Relaxed structures: C2/m TiO(201) on Imma MgB7(010)

3 cells of TiO(201) on 2 of MgB7(010), with [13-2] along [10-1]; the film is strained by −3.8% and −4.4% in the plane and +2.5% along its normal. The learned potential PET-MAD placed the film on the substrate, for up to three pairs of terminations. DFT then relaxed up to 6 Å on each side of the interface, with the rest of the substrate held and the rest of the film rigid, and the same atoms of each slab alone.

The strained slab of C2/m TiO(201) alone (60 O and 60 Ti atoms), relaxed in r2SCAN+rVV10:
120
Lattice="5.9545 8.0925 0 -5.9545 8.0925 0 0 0 25.6" pbc="T T F"
O -2.385 5.209 6.637
O 1.584 5.209 6.637
O -0.4 13.301 6.637
Ti -0.4 5.017 7.072
Ti 3.569 5.017 7.072
Ti 1.584 13.109 7.072
Ti -2.384 6.837 7.656
Ti 1.586 6.837 7.656
Ti -0.399 14.929 7.656
O -0.399 0.763 7.766
O -2.384 8.855 7.766
O 1.586 8.855 7.766
Ti -4.369 8.679 7.998
Ti -0.399 8.679 7.998
Ti 3.571 8.679 7.998
Ti -0.399 2.647 8.453
O 1.586 2.591 8.471
Ti -2.384 10.74 8.453
O -0.399 10.684 8.471
Ti 1.586 10.74 8.453
O 3.571 10.684 8.471
O -0.399 4.525 8.983
O -2.384 12.618 8.983
O 1.586 12.618 8.983
Ti -4.369 6.437 9.463
Ti -0.399 6.437 9.463
Ti 3.57 6.437 9.463
O -2.384 6.438 9.645
O 1.585 6.438 9.645
O -0.399 14.531 9.645
O -4.369 8.374 10.08
O -0.399 8.374 10.08
O 3.571 8.374 10.08
Ti -2.384 8.498 10.085
Ti 1.586 8.498 10.085
Ti 5.556 8.498 10.085
Ti 1.586 2.209 10.569
Ti -0.399 10.301 10.569
Ti 3.571 10.301 10.569
Ti -0.399 3.956 10.903
Ti -2.384 12.049 10.903
Ti 1.586 12.049 10.903
O -2.384 4.108 11.215
O 1.586 4.108 11.215
O -0.399 12.2 11.215
O -4.369 5.963 11.6
O -0.4 5.963 11.6
O 3.57 5.963 11.6
Ti -2.385 6.074 11.72
Ti 1.585 6.074 11.72
Ti -0.4 14.166 11.72
O -2.384 7.961 12.108
O 1.586 7.961 12.108
O 5.555 7.961 12.108
Ti -0.399 1.76 12.563
Ti -2.384 9.853 12.563
Ti 1.586 9.853 12.563
O -4.368 9.846 12.678
O -0.398 9.846 12.678
O 3.571 9.846 12.678
O -0.398 3.694 13.07
O -2.382 11.786 13.07
O 1.587 11.786 13.07
Ti -2.382 3.731 13.329
Ti 1.587 3.731 13.329
Ti -0.397 11.823 13.329
Ti -0.403 5.595 13.681
Ti 3.566 5.595 13.681
Ti 1.581 13.688 13.681
Ti -2.384 7.436 14.099
Ti 1.586 7.436 14.099
Ti -0.399 15.528 14.099
O -4.369 7.506 14.25
O -0.399 7.506 14.25
O 3.571 7.506 14.25
O -0.402 1.335 14.687
Ti -4.371 9.44 14.746
O -2.387 9.427 14.687
Ti -0.401 9.44 14.746
O 1.583 9.427 14.687
Ti 3.568 9.44 14.746
O 1.58 3.232 15.259
O -0.405 11.324 15.259
O 3.565 11.324 15.259
Ti -2.383 5.141 15.729
Ti 1.587 5.141 15.729
O -0.398 5.161 15.745
O 3.572 5.161 15.745
Ti -0.398 13.233 15.729
O 1.587 13.253 15.745
O -2.385 7.102 16.221
O 1.585 7.102 16.221
O -0.4 15.195 16.221
Ti -4.37 7.186 16.398
Ti -0.4 7.186 16.398
Ti 3.57 7.186 16.398
Ti -0.404 0.878 16.977
Ti -2.389 8.97 16.977
Ti 1.581 8.97 16.977
Ti 1.583 2.722 17.137
Ti -0.401 10.814 17.137
Ti 3.568 10.814 17.137
O -0.402 2.786 17.449
O -2.387 10.879 17.449
O 1.583 10.879 17.449
Ti -0.402 4.725 17.676
Ti -2.387 12.817 17.676
Ti 1.583 12.817 17.676
O -2.387 4.625 17.812
O 1.583 4.625 17.812
O -0.402 12.717 17.812
O -4.375 6.495 18.331
O -0.406 6.495 18.331
O 3.564 6.495 18.331
Ti -4.371 8.236 18.85
Ti -0.402 8.236 18.85
Ti 3.568 8.236 18.85
O -2.386 8.548 18.951
O 1.584 8.548 18.951
O 5.553 8.548 18.951

The interface (224 B, 32 Mg, 60 O and 60 Ti atoms), relaxed in r2SCAN+rVV10:
376
Lattice="5.9545 8.0925 0 -5.9545 8.0925 0 0 0 48" pbc="T T F"
Mg -1.456 1.989 7.16
Mg -1.456 10.081 7.16
Mg -0.02 5.217 7.631
Mg -0.02 13.309 7.631
B -2.955 4.261 8.144
B 3 4.261 8.144
B -0.01 7.854 8.073
B -0.011 15.946 8.073
B 0.029 3.065 8.386
B 0.029 11.157 8.386
B -2.997 9.076 8.531
B 2.957 9.076 8.531
B 0.026 1.389 8.832
B 0.026 9.481 8.832
B -2.985 10.765 8.834
B 2.969 10.765 8.834
B 1.521 3.699 8.929
B -4.497 8.445 8.924
B -1.456 8.439 8.928
B 1.458 8.445 8.924
B 4.498 8.439 8.928
B 1.521 11.791 8.929
B -1.501 3.698 8.96
B -1.501 11.79 8.96
B -3.904 5.392 9.122
B -2.043 5.39 9.133
B 2.051 5.392 9.122
B 3.911 5.39 9.133
B 0.949 6.776 9.146
B 0.949 14.869 9.146
B -0.94 6.773 9.153
B -0.94 14.866 9.153
B -0.928 1.327 10.429
B 0.932 1.325 10.417
B -0.928 9.419 10.429
B 0.932 9.418 10.417
B -3.904 10.811 10.429
B -2.045 10.811 10.447
B 2.05 10.811 10.429
B 3.91 10.811 10.447
B -1.508 4.406 10.607
B 1.515 4.409 10.591
B -2.976 5.47 10.644
B 2.979 5.47 10.644
B -4.483 7.732 10.593
B -1.473 7.734 10.599
B 1.471 7.732 10.593
B 4.482 7.734 10.599
B -1.508 12.498 10.607
B 1.515 12.501 10.591
B 0.001 6.676 10.658
B 0.001 14.768 10.658
B 0.002 4.97 11.278
B -2.977 7.168 11.282
B 2.977 7.168 11.282
B 0.002 13.062 11.278
B 0.001 0.204 11.494
B 0.001 8.296 11.494
B -2.978 11.934 11.495
B 2.977 11.934 11.495
Mg 0 2.95 12.36
Mg -4.466 6.069 12.36
Mg -1.489 6.069 12.36
Mg 1.489 6.069 12.36
Mg 4.466 6.069 12.36
Mg -2.977 9.189 12.36
Mg 2.977 9.189 12.36
Mg 0 11.042 12.36
B 0 0.198 13.232
B 0 8.29 13.232
B -2.977 11.941 13.232
B 2.977 11.941 13.232
B 0 4.98 13.488
B -2.977 7.159 13.488
B 2.977 7.159 13.488
B 0 13.072 13.488
B -2.977 5.473 14.104
B 2.977 5.473 14.104
B 0 6.666 14.104
B 0 14.758 14.104
B -1.506 4.408 14.15
B 1.506 4.408 14.15
B -4.483 7.731 14.15
B -1.471 7.731 14.15
B 1.471 7.731 14.15
B 4.484 7.731 14.15
B -1.506 12.5 14.15
B 1.506 12.5 14.15
B -0.927 1.322 14.298
B 0.927 1.322 14.298
B -0.927 9.414 14.298
B 0.927 9.414 14.298
B -3.904 10.817 14.298
B -2.05 10.817 14.298
B 2.05 10.817 14.298
B 3.904 10.817 14.298
B -3.904 5.368 15.631
B -2.05 5.368 15.631
B 2.05 5.368 15.631
B 3.904 5.368 15.631
B -0.927 6.771 15.631
B 0.927 6.77 15.631
B -0.927 14.863 15.631
B 0.927 14.863 15.631
B 0 1.427 15.825
B -1.506 3.685 15.779
B 1.506 3.685 15.779
B -4.483 8.454 15.779
B -1.471 8.454 15.779
B 1.471 8.454 15.779
B 4.484 8.454 15.779
B 0 9.519 15.825
B -2.977 10.712 15.825
B 2.977 10.712 15.825
B -1.506 11.777 15.779
B 1.506 11.777 15.779
B 0 3.113 16.441
B -2.977 9.026 16.441
B 2.977 9.026 16.441
B 0 11.205 16.441
B -2.977 4.244 16.697
B 2.977 4.244 16.697
B 0 7.894 16.697
B 0 15.987 16.697
Mg -1.489 2.023 17.569
Mg 1.489 2.023 17.569
Mg 0 5.143 17.569
Mg -2.977 6.996 17.569
Mg 2.977 6.996 17.569
Mg -1.489 10.116 17.569
Mg 1.489 10.116 17.569
Mg 0 13.235 17.569
B -2.977 4.244 18.44
B 2.977 4.244 18.44
B 0 7.894 18.44
B 0 15.987 18.44
B 0 3.113 18.696
B -2.977 9.026 18.696
B 2.977 9.026 18.696
B 0 11.205 18.696
B 0 1.427 19.312
B 0 9.519 19.312
B -2.977 10.712 19.312
B 2.977 10.712 19.312
B -1.506 3.685 19.358
B 1.506 3.685 19.358
B -4.484 8.454 19.358
B -1.471 8.454 19.358
B 1.471 8.454 19.358
B 4.483 8.454 19.358
B -1.506 11.777 19.358
B 1.506 11.777 19.358
B -3.904 5.368 19.506
B -2.05 5.368 19.506
B 2.05 5.368 19.506
B 3.904 5.368 19.506
B -0.927 6.771 19.506
B 0.927 6.77 19.506
B -0.927 14.863 19.506
B 0.927 14.863 19.506
B -0.927 1.322 20.839
B 0.927 1.322 20.839
B -0.927 9.414 20.839
B 0.927 9.414 20.839
B -3.904 10.817 20.839
B -2.05 10.817 20.839
B 2.05 10.817 20.839
B 3.904 10.817 20.839
B -1.506 4.408 20.987
B 1.506 4.408 20.987
B -2.977 5.473 21.033
B 2.977 5.473 21.033
B 0 6.666 21.033
B -4.483 7.731 20.987
B -1.471 7.731 20.987
B 1.471 7.731 20.987
B 4.483 7.731 20.987
B -1.506 12.5 20.987
B 1.506 12.5 20.987
B 0 14.758 21.033
B 0 4.98 21.649
B -2.977 7.159 21.649
B 2.977 7.159 21.649
B 0 13.072 21.649
B 0 0.198 21.905
B 0 8.29 21.905
B -2.977 11.941 21.905
B 2.977 11.941 21.905
Mg 0 2.95 22.776
Mg -4.466 6.069 22.776
Mg -1.489 6.069 22.776
Mg 1.489 6.069 22.776
Mg 4.466 6.069 22.776
Mg -2.977 9.189 22.776
Mg 2.977 9.189 22.776
Mg 0 11.042 22.776
B -2.971 11.884 23.634
B 2.967 11.91 23.65
B 0.004 0.199 23.675
B -0.003 8.292 23.684
B -0.005 4.966 23.871
B -2.979 7.151 23.93
B 2.978 7.152 23.893
B 0.005 13.058 23.889
B -1.511 4.388 24.528
B 1.505 4.366 24.511
B -2.981 5.449 24.483
B 2.982 5.424 24.452
B 0.003 6.658 24.522
B -1.497 12.45 24.533
B -0.004 14.753 24.521
B -4.484 7.721 24.607
B -1.474 7.721 24.614
B 1.474 7.726 24.576
B 4.483 7.729 24.568
B 1.502 12.48 24.56
B -3.904 10.772 24.732
B -2.04 10.77 24.745
B 3.906 10.791 24.738
B -0.925 1.308 24.765
B 0.931 1.297 24.776
B -0.93 9.386 24.791
B 0.92 9.397 24.793
B 2.039 10.79 24.765
B 2.03 5.334 25.931
B -2.021 13.421 25.94
B -3.928 5.343 25.994
B -2.018 5.345 25.962
B 0.947 6.734 26.016
B -0.946 14.835 26.011
B -1.515 3.659 26.15
B 1.505 3.679 26.148
B -0.909 6.742 26.07
B 0.903 14.843 26.072
B 4.476 8.462 26.249
B -1.503 11.75 26.208
B 1.531 11.743 26.201
B -4.486 8.448 26.287
B 1.472 8.444 26.263
B -1.473 8.452 26.301
B -2.965 10.683 26.317
B 2.987 10.706 26.296
B -0.006 1.372 26.36
B -0.002 9.453 26.389
B -0.029 3.059 26.751
B -0.007 11.095 26.83
B 2.971 4.271 26.94
B -2.94 4.29 27.014
B 2.976 9.127 26.956
B 0.021 7.793 27.15
B -2.988 9.082 27.057
B -0.039 15.909 27.135
Mg 3.005 6.954 27.36
Mg -2.992 6.911 27.551
Ti -0.548 4.543 28.208
Ti 0.657 12.548 28.231
Mg 1.431 2.49 28.28
O -2.806 4.583 28.463
Mg 3.109 10.673 28.761
O 1.154 4.653 28.941
Ti 1.04 8.835 28.898
O -0.947 13.039 28.943
Ti 3.148 4.668 29.042
Ti 5.058 8.746 29.007
O -0.941 2.767 29.3
O 1.224 10.919 29.296
Ti -2.675 9.052 29.459
O -2.911 10.94 29.479
O -2.83 7.077 29.693
O -4.855 9.095 29.712
O -0.76 9.133 29.803
O 3.086 9.085 29.935
O 1.125 7.227 30.147
Ti -4.843 7.144 30.32
Ti -0.835 7.168 30.309
O 5.091 7.241 30.259
Ti 3.082 7.181 30.415
Ti -2.815 5.28 30.626
Ti 1.064 5.329 30.829
Ti -0.8 13.438 30.892
Ti -0.86 3.439 31.104
Ti 1.123 11.556 31.101
Ti -2.843 11.559 31.338
O 3.112 11.504 31.389
O 1.106 3.407 31.454
O -0.839 11.502 31.456
Ti -4.854 9.523 31.84
O -2.829 9.524 31.779
O -0.865 1.501 31.858
Ti -0.811 9.529 31.873
Ti 3.113 9.534 31.916
O 1.146 9.61 31.874
O -4.786 7.631 32.273
O -0.873 7.626 32.276
O 3.103 7.647 32.384
O -2.832 5.7 32.832
Ti -0.879 5.749 32.79
Ti 3.108 5.752 32.843
Ti 1.168 13.848 32.784
O 1.111 5.703 32.927
O -0.837 13.809 32.956
O -0.867 3.785 33.275
O 1.145 11.885 33.278
O -2.84 11.891 33.377
Ti 1.11 3.673 33.574
Ti -0.835 11.779 33.578
Ti 3.116 11.805 33.561
Ti -0.853 1.871 33.916
Ti -2.84 9.951 33.886
Ti 1.131 9.968 33.921
Ti -4.825 8.135 34.241
Ti -0.852 8.13 34.246
Ti 3.115 8.134 34.3
O -2.839 8.05 34.548
O 1.131 8.05 34.548
O 5.1 8.05 34.548
O -0.855 6.108 34.94
O 3.115 6.108 34.94
O 1.13 14.2 34.94
Ti -2.84 6.113 35.052
Ti 1.13 6.113 35.052
Ti -0.855 14.205 35.052
O -2.844 4.222 35.506
O 1.126 4.222 35.506
O -0.859 12.315 35.506
Ti 1.132 2.325 35.91
Ti -0.853 10.418 35.91
Ti 3.116 10.418 35.91
O -0.854 2.276 35.997
O -2.838 10.368 35.997
O 1.131 10.368 35.997
O -4.825 8.472 36.433
O -0.855 8.472 36.433
O 3.115 8.472 36.433
Ti -2.839 8.373 36.638
Ti 1.13 8.373 36.638
Ti 5.1 8.373 36.638
Ti -4.829 6.587 37.06
Ti -0.859 6.587 37.06
Ti 3.11 6.587 37.06
O -0.855 4.648 37.48
O 3.115 4.648 37.48
Ti -2.841 4.729 37.533
Ti 1.129 4.729 37.533
O 1.13 12.74 37.48
Ti -0.856 12.821 37.533
O 1.128 2.695 37.976
O -0.857 10.787 37.976
O 3.113 10.787 37.976
Ti -0.857 2.716 38.093
Ti -2.842 10.809 38.093
Ti 1.128 10.809 38.093
O -2.847 8.911 38.594
O 1.123 8.911 38.594
O 5.093 8.911 38.594
O -4.826 7.025 39.142
Ti -2.841 7.028 39.067
O -0.856 7.025 39.142
Ti 1.129 7.028 39.067
O 3.113 7.025 39.142
Ti 5.099 7.028 39.067
Ti -0.858 5.028 39.527
Ti 3.112 5.028 39.527
Ti 1.127 13.12 39.527
O -2.841 5.159 39.826
O 1.129 5.159 39.826
O -0.856 13.251 39.826
Ti 1.124 3.155 39.968
Ti -0.86 11.248 39.968
Ti 3.109 11.248 39.968
Ti -0.868 1.367 40.48
Ti -2.853 9.46 40.48
Ti 1.117 9.46 40.48
O -4.835 9.6 40.97
O -0.866 9.6 40.97
O 3.104 9.6 40.97

The strained slab of C2/m TiO(201) alone (60 O and 60 Ti atoms), relaxed in r2SCAN+rVV10:
120
Lattice="5.9545 8.0925 0 -5.9545 8.0925 0 0 0 25.6" pbc="T T F"
O -2.882 4.855 6.531
O 1.088 4.855 6.531
O -0.897 12.947 6.531
Ti -0.897 4.585 6.676
Ti 3.073 4.585 6.676
Ti 1.088 12.677 6.676
O -0.897 2.818 7.206
O -2.881 10.91 7.206
O 1.088 10.91 7.206
O -4.866 9.005 7.754
O -0.897 9.005 7.754
O 3.073 9.005 7.754
Ti -2.881 9.143 7.889
Ti 1.088 9.143 7.889
Ti 5.058 9.143 7.889
O -2.881 7.192 8.121
O 1.088 7.192 8.121
O 5.058 7.192 8.121
Ti -4.866 7.071 8.408
Ti -0.897 7.071 8.408
Ti 3.073 7.071 8.408
Ti -2.882 5.269 8.539
Ti 1.088 5.269 8.538
Ti -0.897 13.362 8.54
Ti -0.897 3.517 9.089
Ti -2.881 11.61 9.089
Ti 1.088 11.61 9.089
O 1.088 3.435 9.393
O -0.897 11.527 9.393
O 3.073 11.527 9.393
O -0.897 1.487 9.818
Ti -4.866 9.54 9.814
Ti -0.897 9.539 9.814
Ti 3.073 9.539 9.814
O -2.881 9.58 9.818
O 1.088 9.58 9.818
O -4.866 7.65 10.313
O -0.896 7.65 10.313
O 3.073 7.65 10.313
Ti -0.897 5.761 10.8
Ti 3.073 5.761 10.8
Ti 1.088 13.853 10.8
O -2.881 5.706 10.889
O 1.088 5.706 10.889
O -0.897 13.799 10.889
O -0.897 3.805 11.246
O -2.881 11.898 11.246
O 1.088 11.898 11.246
Ti 1.088 3.713 11.544
Ti -0.897 11.806 11.544
Ti 3.073 11.806 11.544
Ti -0.896 1.89 11.872
Ti -2.881 9.983 11.873
Ti 1.088 9.983 11.873
Ti -4.866 8.157 12.259
Ti -0.896 8.157 12.259
Ti 3.073 8.157 12.259
O -2.881 8.069 12.519
O 1.089 8.069 12.519
O 5.058 8.069 12.519
O -0.897 6.127 12.911
O 3.073 6.127 12.911
O 1.088 14.22 12.911
Ti -2.882 6.132 13.023
Ti 1.088 6.132 13.023
Ti -0.897 14.225 13.023
O -2.886 4.241 13.477
O 1.084 4.241 13.477
O -0.901 12.334 13.477
Ti 1.089 2.345 13.881
Ti -0.895 10.437 13.881
Ti 3.074 10.437 13.881
O -0.896 2.295 13.969
O -2.881 10.387 13.969
O 1.089 10.387 13.969
O -4.867 8.491 14.404
O -0.897 8.491 14.404
O 3.073 8.491 14.404
Ti -2.881 8.392 14.609
Ti 1.088 8.392 14.609
Ti 5.058 8.392 14.609
Ti -0.901 6.606 15.031
Ti 3.068 6.606 15.031
Ti 1.083 14.699 15.031
Ti -2.883 4.748 15.505
O -0.897 4.667 15.451
Ti 1.087 4.748 15.505
O 3.073 4.667 15.451
Ti -0.898 12.841 15.505
O 1.088 12.759 15.451
O 1.086 2.714 15.947
O -0.899 10.806 15.947
O 3.07 10.806 15.947
Ti -0.899 2.735 16.064
Ti -2.884 10.828 16.064
Ti 1.086 10.828 16.064
O -2.889 8.93 16.565
O 1.081 8.93 16.565
O 5.051 8.93 16.565
Ti -2.883 7.047 17.038
Ti 1.087 7.047 17.038
Ti 5.056 7.047 17.038
O -4.868 7.044 17.113
O -0.898 7.044 17.113
O 3.071 7.044 17.113
Ti -0.9 5.047 17.498
Ti 3.07 5.047 17.498
Ti 1.085 13.139 17.498
O -2.883 5.178 17.797
O 1.087 5.178 17.797
O -0.898 13.271 17.797
Ti 1.082 3.174 17.94
Ti -0.903 11.267 17.94
Ti 3.067 11.267 17.94
Ti -0.91 1.387 18.451
Ti -2.895 9.479 18.451
Ti 1.074 9.479 18.451
O 1.077 1.527 18.941
O -0.908 9.62 18.941
O 3.062 9.62 18.941
